Relaxed surfaces of Ta4PtC3 (P63/mmc)

Miller indices refer to the conventional cell with roughly a = 3.1 Å, c = 23.4 Å. A slab's termination, or an adsorbate's site, needn't be the most stable one. Unless it was free, the lattice is the bulk crystal's, which may come from another functional.

A (10-10) slab (24 C, 8 Pt and 32 Ta atoms), relaxed in r2SCAN:
64
Lattice="3.1311 0 0 0 23.8615 0 0 0 30.266" pbc="T T F"
Pt 0 17.896 7.355
Ta 1.566 16.144 8.771
Ta 1.566 19.648 8.771
C 0 14.757 9.261
C 0 21.035 9.261
Ta 1.566 13.477 10.306
Ta 1.566 22.315 10.306
Pt 1.566 17.896 10.78
C 0 12.046 11.007
C 0 23.746 11.007
Ta 0 15.79 11.287
Ta 0 20.002 11.287
Ta 1.566 1.074 12.004
Ta 1.566 10.857 12.004
C 1.566 14.574 12.113
C 1.566 21.218 12.113
C 0 2.552 12.696
C 0 9.379 12.696
Ta 0 13.342 12.974
Ta 0 22.45 12.974
Pt 0 17.896 13.218
Ta 1.566 3.718 13.614
Ta 1.566 8.213 13.614
C 1.566 11.945 13.746
C 1.566 23.847 13.746
Ta 1.566 15.751 13.927
Ta 1.566 20.042 13.927
Pt 0 5.965 14.41
Ta 0 1.282 14.685
Ta 0 10.649 14.685
C 0 14.576 14.843
C 0 21.216 14.843
C 1.566 2.645 15.423
C 1.566 9.286 15.423
Ta 1.566 13.212 15.581
Ta 1.566 22.58 15.581
Pt 1.566 17.896 15.856
Ta 0 3.82 16.34
Ta 0 8.111 16.34
C 0 0.014 16.52
C 0 11.916 16.52
Ta 0 15.649 16.652
Ta 0 20.144 16.652
Pt 1.566 5.965 17.048
Ta 1.566 1.412 17.292
Ta 1.566 10.519 17.292
C 1.566 14.483 17.57
C 1.566 21.309 17.57
C 0 2.643 18.153
C 0 9.287 18.153
Ta 0 13.004 18.262
Ta 0 22.788 18.262
Ta 1.566 3.859 18.979
Ta 1.566 8.071 18.979
C 1.566 0.115 19.259
C 1.566 11.816 19.259
Pt 0 5.965 19.486
Ta 0 1.547 19.96
Ta 0 10.384 19.96
C 1.566 2.827 21.005
C 1.566 9.104 21.005
Ta 0 4.213 21.495
Ta 0 7.718 21.495
Pt 1.566 5.965 22.911

A (0001) slab (6 C, 2 Pt and 8 Ta atoms), relaxed in r2SCAN with the first 9 atoms held:
16
Lattice="3.1311 0 0 -1.5656 2.7117 0 0 0 36.6078" pbc="T T F"
Ta 1.566 0.904 12.592
C 0 1.808 13.878
Ta 0 0 15.073
Pt 1.566 0.904 17.227
Ta 0 0 19.381
C 0 1.808 20.577
Ta 1.566 0.904 21.862
C 0 0 23.192
Ta 0 1.808 24.523
Ta 0 0 7.466
C 1.566 0.904 8.63
Ta 0 1.808 9.926
C 0 0 11.257
C 1.566 0.904 25.806
Ta 0 0 27.019
Pt 0 1.808 28.994

A (10-11) slab (24 C, 8 Pt and 32 Ta atoms), relaxed in r2SCAN with the first 40 atoms held:
64
Lattice="3.1311 0 0 1.5656 24.0151 0 0 0 30.3736" pbc="T T F"
Pt 1.566 17.271 11.697
C 3.131 11.242 11.922
Ta 1.566 21.877 12.221
Ta 3.131 15.029 12.352
C 3.131 1.783 12.666
Ta 1.566 9.818 12.67
Ta 3.131 19.309 12.839
C 1.566 13.739 13.115
C 3.131 23.097 13.269
C 3.131 8.439 13.423
Ta 1.566 2.869 13.699
Ta 3.131 12.36 13.868
C 1.566 20.395 13.872
Ta 1.566 7.149 14.186
Ta 3.131 0.301 14.317
Pt 3.131 16.965 14.392
C 1.566 10.936 14.616
Pt 3.131 4.907 14.841
Ta 3.131 21.57 14.915
Ta 1.566 14.723 15.047
C 1.566 1.476 15.361
Ta 3.131 9.512 15.364
Ta 1.566 19.003 15.533
C 3.131 13.433 15.81
C 1.566 22.79 15.963
C 1.566 8.133 16.117
Ta 3.131 2.563 16.394
Ta 1.566 12.054 16.563
C 3.131 20.089 16.566
Ta 3.131 6.842 16.88
Ta 3.131 24.01 17.012
Pt 1.566 16.659 17.086
C 3.131 10.63 17.31
Pt 1.566 4.6 17.535
Ta 1.566 21.264 17.609
Ta 3.131 14.417 17.741
C 3.131 1.17 18.055
Ta 1.566 9.206 18.058
C 1.566 13.127 18.504
C 3.131 22.484 18.658
Ta 3.131 19.839 7.766
C 1.566 21.064 8.408
Pt 3.131 17.579 9.137
Ta 3.131 22.142 9.65
Ta 1.566 15.345 9.813
Ta 1.566 19.609 10.19
C 3.131 13.991 10.3
C 1.566 23.457 10.53
C 3.131 20.718 11.209
Ta 1.566 12.695 11.288
Ta 1.566 0.458 11.707
C 3.131 7.867 18.792
Ta 1.566 2.244 19.068
Ta 3.131 11.633 19.138
Ta 1.566 6.586 19.552
Ta 1.566 23.741 19.586
Pt 3.131 4.335 20.028
C 1.566 10.395 20.054
Ta 3.131 8.929 20.628
C 1.566 0.761 20.832
Ta 3.131 1.979 21.574
C 1.566 7.639 21.609
Ta 3.131 6.285 22.052
Pt 1.566 4.076 22.316

A (10-12) slab (24 C, 8 Pt and 32 Ta atoms), relaxed in r2SCAN with the first 38 atoms held:
64
Lattice="3.1311 0 0 0 24.4701 0 0 0 29.8107" pbc="T T F"
Ta 0 14.149 11.784
C 0 7.481 12.122
Ta 0 23.764 12.115
C 1.566 12.783 12.4
Ta 1.566 20.969 12.407
Ta 1.566 6.114 12.738
Ta 0 18.349 12.738
Ta 0 11.329 12.997
Pt 0 3.814 13.143
C 1.566 0.347 13.282
C 1.566 9.831 13.583
C 0 22.066 13.583
C 1.566 19.315 13.885
Pt 0 15.848 14.024
Ta 0 8.333 14.17
Ta 0 1.313 14.428
Ta 1.566 13.548 14.428
C 1.566 6.88 14.766
Ta 1.566 23.163 14.759
C 0 12.182 15.044
Ta 0 20.368 15.051
Ta 0 5.513 15.383
Ta 1.566 17.748 15.383
Ta 1.566 10.728 15.641
Pt 1.566 3.213 15.787
C 0 24.216 15.926
C 0 9.23 16.227
C 1.566 21.465 16.227
C 0 18.714 16.529
Pt 1.566 15.247 16.668
Ta 1.566 7.732 16.814
Ta 1.566 0.712 17.072
Ta 0 12.947 17.072
C 0 6.279 17.41
Ta 0 22.562 17.404
C 1.566 11.581 17.689
Ta 1.566 19.767 17.695
Ta 1.566 4.912 18.027
Ta 0 19.432 7.771
C 1.566 20.581 8.55
Pt 0 17.037 8.89
Ta 1.566 14.741 9.3
C 0 13.341 9.628
Ta 0 21.535 9.893
Ta 1.566 18.938 10.151
Ta 1.566 11.936 10.459
C 0 10.398 10.875
C 1.566 22.773 10.882
C 0 19.938 11.277
Pt 1.566 16.405 11.423
Ta 1.566 9.049 11.651
Ta 0 10.013 18.16
Pt 0 2.656 18.387
C 1.566 23.593 18.534
C 1.566 8.663 18.936
C 0 20.758 18.929
Ta 0 7.125 19.351
Ta 0 0.123 19.659
Ta 1.566 21.996 19.918
C 1.566 5.721 20.182
Ta 0 4.321 20.51
Pt 1.566 2.024 20.921
C 0 22.95 21.26
Ta 1.566 24.099 22.04
